Relaxed structures from a DFT study of these cases:
- tetrakis(dimethylamido)molybdenum adsorbed on a full inhibitor layer of acetylacetone (enol) (bound by Hacac → C5H7O2* + ½ H2; 3.3 per nm²) on bare Mo(110)
- the reaction Mo(NMe2)4 → C8H23MoN4* + H* (by C-H scission; Mo(NMe2)4 = tetrakis(dimethylamido)molybdenum) at a full inhibitor layer of acetylacetone (enol) (bound by Hacac → C5H7O2* + ½ H2; 3.3 per nm²) on bare Mo(110)
- the reaction [C5H7O2]* + Mo(NMe2)4 → NMe2* + [C5H7O2]Mo(NMe2)3* (Mo(NMe2)4 = tetrakis(dimethylamido)molybdenum) at a full inhibitor layer of acetylacetone (enol) (bound by Hacac → C5H7O2* + ½ H2; 3.3 per nm²) on bare Mo(110)
- the reaction Mo(NMe2)4 → Mo(NMe2)3* + NMe2* (Mo(NMe2)4 = tetrakis(dimethylamido)molybdenum) at a full inhibitor layer of acetylacetone (enol) (bound by Hacac → C5H7O2* + ½ H2; 3.3 per nm²) on bare Mo(110)
- tetrakis(dimethylamido)molybdenum adsorbed on a full inhibitor layer of acetylacetone (enol) (bound by Hacac → C5H7O2* + ½ H2; 3.3 per nm²), less one molecule per cell, on bare Mo(110)
- the reaction Mo(NMe2)4 → C8H23MoN4* + H* (by C-H scission; Mo(NMe2)4 = tetrakis(dimethylamido)molybdenum) at a full inhibitor layer of acetylacetone (enol) (bound by Hacac → C5H7O2* + ½ H2; 3.3 per nm²), less one molecule per cell, on bare Mo(110)
- the reaction Mo(NMe2)4 → Mo(NMe2)3* + NMe2* (Mo(NMe2)4 = tetrakis(dimethylamido)molybdenum) at a full inhibitor layer of acetylacetone (enol) (bound by Hacac → C5H7O2* + ½ H2; 3.3 per nm²), less one molecule per cell, on bare Mo(110)
- the reaction [C5H7O2]* + Mo(NMe2)4 → NMe2* + [C5H7O2]Mo(NMe2)3* (Mo(NMe2)4 = tetrakis(dimethylamido)molybdenum) at a full inhibitor layer of acetylacetone (enol) (bound by Hacac → C5H7O2* + ½ H2; 3.3 per nm²), less one molecule per cell, on bare Mo(110)

They can include metastable forms and reference structures, such as a clean host or a free molecule. Learned potentials proposed many of the starting structures, and made any amorphous part.

A slab (C33H59Mo89N4O10, net moment 1.1 μB), relaxed in r2SCAN+rVV10 with the first 44 atoms held:
195
Lattice="12.9631 0 0 -6.1003 11.8623 0 0 0 30" pbc="T T F"
Mo 6.482 0 6
Mo 9.15 0.539 6
Mo 11.819 1.078 6
Mo 1.525 1.618 6
Mo 4.194 2.157 6
Mo 6.863 2.696 6
Mo 9.532 3.235 6
Mo -0.762 3.774 6
Mo 1.906 4.314 6
Mo 4.575 4.853 6
Mo 7.244 5.392 6
Mo -3.05 5.931 6
Mo -0.381 6.47 6
Mo 2.288 7.01 6
Mo 4.957 7.549 6
Mo 7.625 8.088 6
Mo -2.669 8.627 6
Mo 0 9.166 6
Mo 2.669 9.706 6
Mo 5.338 10.245 6
Mo -4.957 10.784 6
Mo -2.288 11.323 6
Mo 0 0 8.223
Mo 2.669 0.539 8.223
Mo 5.338 1.078 8.223
Mo 8.007 1.618 8.223
Mo 10.676 2.157 8.223
Mo 0.381 2.696 8.223
Mo 3.05 3.235 8.223
Mo 5.719 3.774 8.223
Mo 8.388 4.314 8.223
Mo -1.906 4.853 8.223
Mo 0.763 5.392 8.223
Mo 3.431 5.931 8.223
Mo 6.1 6.47 8.223
Mo 8.769 7.01 8.223
Mo -1.525 7.549 8.223
Mo 1.144 8.088 8.223
Mo 3.813 8.627 8.223
Mo 6.482 9.166 8.223
Mo -3.813 9.706 8.223
Mo -1.144 10.245 8.223
Mo 1.525 10.784 8.223
Mo 4.194 11.323 8.223
Mo 9.148 0.521 10.413
Mo 11.807 1.067 10.417
Mo 6.865 2.676 10.413
Mo 9.523 3.273 10.444
Mo -0.754 3.764 10.433
Mo 1.9 4.333 10.386
Mo 7.26 5.386 10.443
Mo 7.656 8.075 10.387
Mo -2.691 8.656 10.407
Mo 1.541 1.599 10.465
Mo 4.217 2.148 10.494
Mo 4.584 4.857 10.509
Mo -3.027 5.95 10.47
Mo -0.381 6.493 10.477
Mo 2.285 7.031 10.519
Mo 4.964 7.544 10.454
Mo -0.009 9.176 10.499
Mo 2.671 9.696 10.524
Mo 5.357 10.234 10.458
Mo -4.96 10.795 10.5
Mo -2.292 11.318 10.45
Mo 0.388 11.853 10.472
Mo 12.897 0.097 12.621
Mo 5.244 1.127 12.612
Mo 8.039 1.632 12.624
Mo 10.693 2.14 12.559
Mo 0.377 2.751 12.57
Mo 8.376 4.29 12.61
Mo 3.552 5.854 12.62
Mo 6.182 6.537 12.64
Mo 8.828 6.938 12.614
Mo -1.58 7.686 12.628
Mo 6.484 9.053 12.586
Mo 1.5 10.849 12.624
Mo 2.595 0.572 12.739
Mo 2.941 3.252 12.658
Mo 5.899 3.762 12.736
Mo 0.747 5.458 12.653
Mo 3.828 8.674 12.675
Mo -3.828 9.768 12.659
Mo -1.154 10.279 12.652
Mo 4.186 11.322 12.671
Mo -1.706 4.853 12.759
Mo 1.149 8.042 12.763
H 1.404 3.822 13.72
O 8.773 0.048 14.147
O 9.673 5.469 14.086
O -1.41 3.191 14.164
O 5.656 11.226 14.222
O 1.268 0.305 14.326
O 5.249 2.429 14.283
O 4.918 6.393 14.253
O 0.329 10.054 14.273
O 0.817 6.544 14.367
O 2.589 8.497 14.417
C 7.579 9.77 14.421
C 3.845 4.319 14.507
C 5.187 5.011 14.523
C 9.274 2.403 14.556
C 3.945 2.858 14.61
C -0.466 5.95 14.614
C -2.919 6.759 14.586
C 6.07 9.941 14.557
C 8.348 1.276 14.71
C 10.717 2.181 14.687
C -1.481 7.033 14.692
C -4.458 10.892 14.73
H 8.858 3.331 14.973
H 7.863 8.913 15.02
H 3.097 4.759 15.18
H -1.252 7.769 15.467
H 6.554 0.583 15.641
H 8.138 7.076 15.584
H -1.829 9.784 15.634
C 0.268 9.82 15.562
H -0.63 1.256 15.745
C 2.318 8.429 15.693
H 3.675 1.144 15.812
C 3.407 2.198 15.84
H 0.375 4.297 15.758
C 5.958 4.877 15.82
H 6.934 5.361 15.751
C 9.209 7.106 15.792
C 7.458 1.132 15.894
C 11.282 1.511 15.894
H 2.321 2.271 15.889
C -0.348 5.109 15.871
C 5.501 9.499 15.873
H 4.419 9.642 15.886
H 10.731 0.6 16.123
H 6.111 3.826 16.059
H -1.312 4.675 16.14
H 4.003 7.167 16.063
H 5.726 8.45 16.06
H -1.14 11.322 16.068
H -3.486 8.092 16.164
C 1.239 9.112 16.247
C -1.002 10.243 16.189
C -4.076 10.918 16.195
H 7.163 2.115 16.256
H -3.233 11.56 16.419
C 3.082 7.474 16.548
H 5.392 5.338 16.64
H 9.423 6.377 16.584
H -3.869 9.924 16.585
H 7.983 0.604 16.702
H 11.196 2.195 16.75
H 3.841 2.645 16.747
H -0.019 5.766 16.688
H 2.462 6.579 16.685
H 5.925 10.103 16.686
H -4.942 11.316 16.741
H -1.065 9.981 17.245
H 1.065 8.961 17.306
H 0.674 2.688 17.524
H 3.286 7.892 17.536
H 5.275 0.886 17.767
H 1.765 1.485 18.235
C 1.031 2.259 18.464
H 3.149 5.377 18.616
H 5.918 2.226 18.728
H 4.835 5.917 18.709
C 5.544 1.202 18.784
H -2.581 11.271 18.818
H -0.038 4.49 18.934
H 0.183 1.802 18.984
H 6.366 0.554 19.122
N 1.636 3.294 19.308
C 3.981 5.553 19.296
C 0.911 4.387 19.449
N 4.422 1.119 19.698
C -2.205 11.633 19.788
N 4.338 4.335 19.992
H 3.701 6.361 19.99
H 1.257 5.171 20.108
H -1.425 10.933 20.121
Mo 3.329 2.677 20.214
H 6.386 4.792 20.194
H -3.024 11.591 20.508
C 5.52 4.524 20.815
H 5.768 3.602 21.348
H 0.402 2.64 21.402
H 5.382 5.325 21.556
N 2.414 2.306 21.906
C 1.015 2.404 22.269
H 0.662 1.457 22.702
H 4.29 1.978 22.793
H 0.846 3.184 23.026
C 3.237 2.057 23.076
H 2.954 1.112 23.562
H 3.138 2.856 23.825

A slab (C28H52Mo89N4O8), relaxed in r2SCAN+rVV10 with the first 44 atoms held:
181
Lattice="12.9631 0 0 -6.1003 11.8623 0 0 0 30" pbc="T T F"
Mo 6.482 0 6
Mo 9.15 0.539 6
Mo 11.819 1.078 6
Mo 1.525 1.618 6
Mo 4.194 2.157 6
Mo 6.863 2.696 6
Mo 9.532 3.235 6
Mo -0.762 3.774 6
Mo 1.906 4.314 6
Mo 4.575 4.853 6
Mo 7.244 5.392 6
Mo -3.05 5.931 6
Mo -0.381 6.47 6
Mo 2.288 7.01 6
Mo 4.957 7.549 6
Mo 7.625 8.088 6
Mo -2.669 8.627 6
Mo 0 9.166 6
Mo 2.669 9.706 6
Mo 5.338 10.245 6
Mo -4.957 10.784 6
Mo -2.288 11.323 6
Mo 0 0 8.223
Mo 2.669 0.539 8.223
Mo 5.338 1.078 8.223
Mo 8.007 1.618 8.223
Mo 10.676 2.157 8.223
Mo 0.381 2.696 8.223
Mo 3.05 3.235 8.223
Mo 5.719 3.774 8.223
Mo 8.388 4.314 8.223
Mo -1.906 4.853 8.223
Mo 0.763 5.392 8.223
Mo 3.431 5.931 8.223
Mo 6.1 6.47 8.223
Mo 8.769 7.01 8.223
Mo -1.525 7.549 8.223
Mo 1.144 8.088 8.223
Mo 3.813 8.627 8.223
Mo 6.482 9.166 8.223
Mo -3.813 9.706 8.223
Mo -1.144 10.245 8.223
Mo 1.525 10.784 8.223
Mo 4.194 11.323 8.223
Mo 9.155 0.516 10.421
Mo 11.817 1.069 10.435
Mo 6.863 2.673 10.427
Mo 9.524 3.267 10.448
Mo -0.749 3.767 10.439
Mo 1.895 4.339 10.386
Mo 7.632 8.071 10.418
Mo -2.691 8.635 10.391
Mo 1.555 1.607 10.458
Mo 4.216 2.158 10.5
Mo 4.583 4.857 10.511
Mo 7.255 5.386 10.455
Mo -3.037 5.943 10.486
Mo -0.388 6.486 10.498
Mo 2.271 7.009 10.462
Mo 4.966 7.543 10.461
Mo -0.008 9.166 10.477
Mo 2.672 9.704 10.487
Mo 5.36 10.251 10.456
Mo -4.96 10.805 10.502
Mo -2.271 11.322 10.452
Mo 0.401 11.856 10.461
Mo 3.733 8.596 12.547
Mo 0.012 0.075 12.62
Mo 8.056 1.616 12.646
Mo 10.696 2.114 12.567
Mo 0.399 2.792 12.577
Mo 2.9 3.257 12.646
Mo 8.359 4.3 12.607
Mo 3.471 5.887 12.649
Mo 8.825 6.95 12.64
Mo 6.511 9.072 12.642
Mo -3.806 9.741 12.595
Mo -1.13 10.326 12.608
Mo 1.471 10.764 12.636
Mo 2.609 0.579 12.733
Mo 5.266 1.085 12.655
Mo 5.894 3.759 12.74
Mo 0.757 5.459 12.666
Mo 6.125 6.523 12.686
Mo -1.603 7.719 12.656
Mo 1.15 8.124 12.696
Mo 4.189 11.314 12.669
Mo -1.693 4.844 12.764
O 8.749 0.001 14.15
O 9.684 5.431 14.072
O 5.778 10.9 14.072
O -1.371 3.137 14.178
O 5.17 2.444 14.275
O 4.817 6.438 14.284
O 0.829 6.632 14.326
O 1.418 0.19 14.387
C 3.77 4.347 14.484
C 5.11 5.057 14.526
C 9.331 2.325 14.608
C 3.862 2.877 14.614
C -0.432 5.979 14.605
C -2.932 6.693 14.64
C 7.759 9.68 14.628
C -4.202 10.755 14.603
C 8.363 1.233 14.73
C 10.774 2.092 14.683
C -1.501 7.009 14.715
C 6.307 9.757 14.675
H 8.944 3.27 15.01
H 3.031 4.789 15.166
H 8.104 8.814 15.172
H -1.294 7.778 15.466
H 4.434 9.152 15.485
H -2.287 11.271 15.462
H -0.53 1.068 15.579
H 6.6 0.449 15.652
H 0.484 4.306 15.655
H 8.134 6.92 15.678
C -3.161 10.659 15.695
C 11.397 1.329 15.804
C 5.863 4.906 15.831
C -0.23 5.114 15.835
H 6.807 5.449 15.803
C 5.485 9.207 15.793
H -2.808 9.631 15.774
C 7.441 1.104 15.89
H 3.4 1.205 15.89
C 3.336 2.286 15.89
C 9.206 6.92 15.885
H 10.838 0.413 15.998
H 2.287 2.555 16.025
H 6.078 3.857 16.025
H 5.805 8.196 16.044
H -0.389 9.788 16.124
H 7.046 2.081 16.166
H -1.173 4.667 16.153
H 0.764 8.444 16.23
H 1.345 10.111 16.184
H 2.884 6.776 16.365
H -3.487 7.847 16.386
H 0.156 5.758 16.635
H 9.416 6.095 16.579
C 0.555 9.456 16.577
H 11.379 1.945 16.713
H 3.913 2.67 16.743
H 5.253 5.297 16.657
H 5.552 9.841 16.688
H -3.573 10.968 16.667
H 7.983 0.694 16.752
H 2.981 8.296 17.26
C 3.015 7.21 17.366
H 2.07 4.735 17.703
H 4.013 6.932 17.731
N 0.512 9.51 18.032
H -0.995 10.995 18.117
N 1.973 6.758 18.278
H 0.658 11.608 18.281
H -1.054 5.811 18.404
C -0.004 10.773 18.537
C 2.117 5.351 18.611
H -2.485 6.8 18.759
H 3.083 5.146 19.095
C -1.606 6.309 19.201
Mo 0.89 8.043 19.221
H 1.314 5.035 19.28
H -0.091 10.737 19.626
H 2.776 10.296 19.699
H -1.972 5.542 19.897
N -0.754 7.258 19.895
H -2.377 8.439 20.595
C 2.885 9.762 20.644
N 1.881 8.717 20.747
H 3.906 9.358 20.698
C -1.481 7.921 20.968
H -0.842 8.652 21.466
H 2.776 10.487 21.463
H -1.814 7.191 21.719
H 1.249 7.185 22.03
C 1.996 7.98 21.993
H 2.991 7.527 22.113
H 1.832 8.642 22.855

A slab (C28H52Mo89N4O8), relaxed in r2SCAN+rVV10 with the first 44 atoms held:
181
Lattice="12.9631 0 0 -6.1003 11.8623 0 0 0 30" pbc="T T F"
Mo 6.482 0 6
Mo 9.15 0.539 6
Mo 11.819 1.078 6
Mo 1.525 1.618 6
Mo 4.194 2.157 6
Mo 6.863 2.696 6
Mo 9.532 3.235 6
Mo -0.762 3.774 6
Mo 1.906 4.314 6
Mo 4.575 4.853 6
Mo 7.244 5.392 6
Mo -3.05 5.931 6
Mo -0.381 6.47 6
Mo 2.288 7.01 6
Mo 4.957 7.549 6
Mo 7.625 8.088 6
Mo -2.669 8.627 6
Mo 0 9.166 6
Mo 2.669 9.706 6
Mo 5.338 10.245 6
Mo -4.957 10.784 6
Mo -2.288 11.323 6
Mo 0 0 8.223
Mo 2.669 0.539 8.223
Mo 5.338 1.078 8.223
Mo 8.007 1.618 8.223
Mo 10.676 2.157 8.223
Mo 0.381 2.696 8.223
Mo 3.05 3.235 8.223
Mo 5.719 3.774 8.223
Mo 8.388 4.314 8.223
Mo -1.906 4.853 8.223
Mo 0.763 5.392 8.223
Mo 3.431 5.931 8.223
Mo 6.1 6.47 8.223
Mo 8.769 7.01 8.223
Mo -1.525 7.549 8.223
Mo 1.144 8.088 8.223
Mo 3.813 8.627 8.223
Mo 6.482 9.166 8.223
Mo -3.813 9.706 8.223
Mo -1.144 10.245 8.223
Mo 1.525 10.784 8.223
Mo 4.194 11.323 8.223
Mo 9.154 0.516 10.426
Mo 11.813 1.068 10.438
Mo 6.862 2.671 10.428
Mo -0.749 3.77 10.444
Mo 1.895 4.342 10.39
Mo 7.254 5.385 10.449
Mo 7.636 8.068 10.401
Mo -2.691 8.634 10.39
Mo -2.266 11.322 10.446
Mo 1.552 1.606 10.466
Mo 4.211 2.156 10.504
Mo 9.523 3.266 10.451
Mo 4.581 4.855 10.512
Mo -3.036 5.941 10.483
Mo -0.388 6.486 10.498
Mo 2.271 7.011 10.469
Mo 4.961 7.542 10.454
Mo -0.004 9.168 10.474
Mo 2.676 9.708 10.488
Mo 5.365 10.248 10.463
Mo -4.954 10.806 10.497
Mo 0.402 11.858 10.458
Mo -0.031 0.09 12.628
Mo 8.052 1.618 12.65
Mo 10.69 2.122 12.575
Mo 0.396 2.795 12.578
Mo 8.362 4.299 12.609
Mo 8.826 6.942 12.631
Mo -1.601 7.727 12.644
Mo 3.753 8.611 12.556
Mo 6.521 9.064 12.608
Mo -3.824 9.752 12.582
Mo -1.13 10.329 12.597
Mo 1.465 10.772 12.639
Mo 2.599 0.559 12.747
Mo 5.255 1.084 12.652
Mo 2.898 3.273 12.652
Mo 5.889 3.757 12.735
Mo 0.754 5.461 12.68
Mo 3.482 5.898 12.656
Mo 6.139 6.531 12.666
Mo 1.162 8.122 12.689
Mo 4.192 11.297 12.689
Mo -1.698 4.855 12.775
O 9.676 5.461 14.083
O 8.731 0.022 14.15
O -1.392 3.166 14.18
O 5.736 11.068 14.183
O 5.139 2.447 14.264
O 4.865 6.437 14.283
O 0.817 6.625 14.34
O 1.386 0.264 14.393
C 3.778 4.37 14.494
C 5.133 5.049 14.519
C 7.72 9.743 14.549
C 9.306 2.35 14.604
C 3.842 2.901 14.622
C -0.455 5.999 14.622
C -2.944 6.731 14.635
C 6.257 9.853 14.621
C -4.233 10.828 14.569
C 8.346 1.251 14.739
C 10.752 2.129 14.697
C -1.511 7.045 14.706
H 8.91 3.292 15.005
H 8.052 8.878 15.105
H 3.047 4.831 15.172
H -1.303 7.821 15.451
H -2.333 11.325 15.471
H 6.492 0.618 15.619
H 4.439 9.255 15.577
H -0.557 1.168 15.667
H 0.454 4.37 15.749
H 6.883 5.38 15.742
H 8.122 6.968 15.67
H 0.652 8.613 15.73
H -2.826 9.666 15.68
C -3.199 10.689 15.663
C 5.918 4.877 15.804
C 5.517 9.252 15.775
H 0.587 10.376 15.798
C 7.416 1.127 15.898
H 3.333 1.238 15.898
C 11.36 1.414 15.856
C 3.32 2.321 15.904
C -0.3 5.152 15.872
C 9.194 6.985 15.875
H 5.819 8.215 15.923
H 6.096 3.82 15.995
H 10.817 0.492 16.063
H 2.288 2.637 16.063
H -1.246 4.674 16.129
H 2.108 9.53 16.113
H 7.157 2.119 16.267
H -3.513 7.933 16.344
C 1.027 9.49 16.268
H 3.729 6.932 16.438
H 5.355 5.294 16.649
H 9.414 6.188 16.597
H 7.896 0.57 16.715
H 11.3 2.059 16.744
H 3.93 2.674 16.746
H -0.004 5.807 16.702
H 5.702 9.816 16.699
H -3.619 10.933 16.65
H 2.031 7.03 16.896
C 3.037 6.88 17.288
H -1.365 9.079 17.48
H -0.907 10.785 17.607
H 3.097 5.865 17.711
N 0.706 9.414 17.69
C -0.671 9.776 17.972
H 4.285 10.769 18.143
H 5.455 7.669 18.158
N 3.361 7.895 18.281
H 9.571 0.462 18.407
C 4.652 7.661 18.907
C 3.863 11.426 18.906
Mo 2.031 9.069 19.032
H -0.86 9.738 19.047
H -0.242 7.182 19.297
H 4.686 6.687 19.415
H 4.863 8.444 19.639
H 4.679 11.749 19.568
N 2.833 10.726 19.654
H 7.834 0.619 20.118
C 0.142 7.147 20.318
H 0.537 6.138 20.503
N 1.158 8.169 20.509
C 2.175 11.601 20.608
H -0.7 7.302 21.007
H 1.381 11.064 21.13
H 8.989 0.105 21.359
C 1.721 8.123 21.848
H 2.505 8.875 21.953
H 2.151 7.138 22.079
H 0.948 8.328 22.602

A slab (C28H52Mo89N4O8), relaxed in r2SCAN+rVV10 with the first 44 atoms held:
181
Lattice="12.9631 0 0 -6.1003 11.8623 0 0 0 30" pbc="T T F"
Mo 6.482 0 6
Mo 9.15 0.539 6
Mo 11.819 1.078 6
Mo 1.525 1.618 6
Mo 4.194 2.157 6
Mo 6.863 2.696 6
Mo 9.532 3.235 6
Mo -0.762 3.774 6
Mo 1.906 4.314 6
Mo 4.575 4.853 6
Mo 7.244 5.392 6
Mo -3.05 5.931 6
Mo -0.381 6.47 6
Mo 2.288 7.01 6
Mo 4.957 7.549 6
Mo 7.625 8.088 6
Mo -2.669 8.627 6
Mo 0 9.166 6
Mo 2.669 9.706 6
Mo 5.338 10.245 6
Mo -4.957 10.784 6
Mo -2.288 11.323 6
Mo 0 0 8.223
Mo 2.669 0.539 8.223
Mo 5.338 1.078 8.223
Mo 8.007 1.618 8.223
Mo 10.676 2.157 8.223
Mo 0.381 2.696 8.223
Mo 3.05 3.235 8.223
Mo 5.719 3.774 8.223
Mo 8.388 4.314 8.223
Mo -1.906 4.853 8.223
Mo 0.763 5.392 8.223
Mo 3.431 5.931 8.223
Mo 6.1 6.47 8.223
Mo 8.769 7.01 8.223
Mo -1.525 7.549 8.223
Mo 1.144 8.088 8.223
Mo 3.813 8.627 8.223
Mo 6.482 9.166 8.223
Mo -3.813 9.706 8.223
Mo -1.144 10.245 8.223
Mo 1.525 10.784 8.223
Mo 4.194 11.323 8.223
Mo 9.147 0.514 10.429
Mo 11.822 1.069 10.432
Mo 6.86 2.673 10.433
Mo 9.523 3.265 10.444
Mo -0.749 3.766 10.44
Mo 1.894 4.34 10.384
Mo 7.628 8.069 10.423
Mo -2.687 8.631 10.381
Mo -2.259 11.329 10.438
Mo 6.499 0.014 10.451
Mo 1.554 1.607 10.464
Mo 4.21 2.161 10.505
Mo 4.584 4.858 10.511
Mo 7.256 5.385 10.451
Mo -3.04 5.94 10.479
Mo -0.381 6.486 10.496
Mo 2.266 7.006 10.465
Mo 4.974 7.545 10.459
Mo 0.003 9.181 10.483
Mo 2.656 9.705 10.498
Mo 5.358 10.256 10.459
Mo -4.96 10.803 10.496
Mo 3.755 8.597 12.485
Mo -0.007 0.059 12.62
Mo 5.264 1.103 12.645
Mo 10.698 2.122 12.568
Mo 0.411 2.787 12.566
Mo 8.355 4.307 12.602
Mo 3.47 5.88 12.628
Mo 8.823 6.937 12.629
Mo -1.585 7.712 12.641
Mo -3.801 9.761 12.558
Mo -1.141 10.326 12.559
Mo 8.065 1.611 12.651
Mo 2.915 3.264 12.653
Mo 5.891 3.774 12.744
Mo 0.757 5.46 12.667
Mo 6.129 6.505 12.71
Mo 6.552 9.062 12.686
Mo 1.523 10.748 12.728
Mo 4.229 11.366 12.663
Mo 2.611 0.557 12.753
Mo -1.692 4.845 12.766
Mo 1.074 8.111 12.788
O 9.667 5.432 14.072
O 5.824 10.81 14.099
O 8.802 0.063 14.183
O -1.351 3.136 14.174
O 5.162 2.472 14.286
O 4.783 6.49 14.286
O 1.41 0.269 14.409
O 0.803 6.549 14.389
H 3.72 9.31 14.422
C 3.773 4.388 14.48
C 5.1 5.117 14.534
N 1.567 9.361 14.489
C 7.917 9.713 14.514
C 9.34 2.378 14.616
C 3.857 2.92 14.621
C -0.487 5.94 14.615
C -2.958 6.71 14.617
C -4.123 10.87 14.565
C 8.379 1.287 14.742
C 10.777 2.116 14.687
C -1.519 7.009 14.699
C 6.457 9.709 14.718
H 8.963 3.33 15.005
H 8.335 8.873 15.045
H 3.016 4.841 15.135
C 2.856 9.152 15.109
H -0.401 9.656 15.161
H -1.318 7.738 15.493
C 0.611 9.503 15.545
H -2.228 11.396 15.493
H 6.58 0.542 15.632
H -0.543 1.063 15.576
H 2.932 8.148 15.553
H 8.123 6.964 15.679
H -2.734 9.73 15.693
C -3.097 10.758 15.67
C 11.385 1.327 15.798
H 0.359 4.29 15.765
C 5.844 4.982 15.847
H 6.81 5.483 15.81
C 7.429 1.181 15.884
H 3.352 1.267 15.912
C 3.322 2.349 15.903
C -0.384 5.087 15.861
C 9.197 6.951 15.873
H 3.056 9.905 15.884
H 10.819 0.408 15.961
H 2.279 2.644 16.034
H 4.969 8.782 16.013
H 7.038 2.169 16.124
H 6.01 3.931 16.08
H -1.345 4.634 16.107
H 0.557 8.513 16.147
C 5.933 9.282 16.056
H 0.879 10.308 16.243
H -3.48 7.884 16.359
H 6.637 8.576 16.498
H 9.409 6.134 16.577
H -3.534 11.001 16.65
H 11.36 1.918 16.726
H 5.249 5.431 16.656
H -0.092 5.756 16.687
H 5.86 10.149 16.727
H 7.937 0.787 16.774
H 3.91 2.72 16.756
H 3.051 6.312 17.282
H -1.316 9.385 17.299
H 2.306 4.719 17.369
C 2.587 5.588 17.974
Mo 1.248 7.974 18.023
H 3.34 11.066 18.055
H 1.594 10.874 18.291
C -1.392 9.388 18.383
H 0.232 4.446 18.634
N 1.429 6.18 18.621
N 2.715 9.116 18.56
H 4.814 9.112 18.647
H 3.353 5.285 18.699
H -2.351 8.927 18.658
H -1.418 10.431 18.73
C 2.572 10.555 18.654
N -0.275 8.66 18.968
H 4.046 7.571 19.06
C 3.954 8.653 19.149
C 0.578 5.237 19.312
H -0.288 5.754 19.722
H 2.676 10.893 19.695
H 1.129 4.76 20.133
H 4.006 8.919 20.215
C -0.369 8.656 20.421
H 0.468 8.103 20.846
H -1.306 8.187 20.754
H -0.358 9.679 20.823
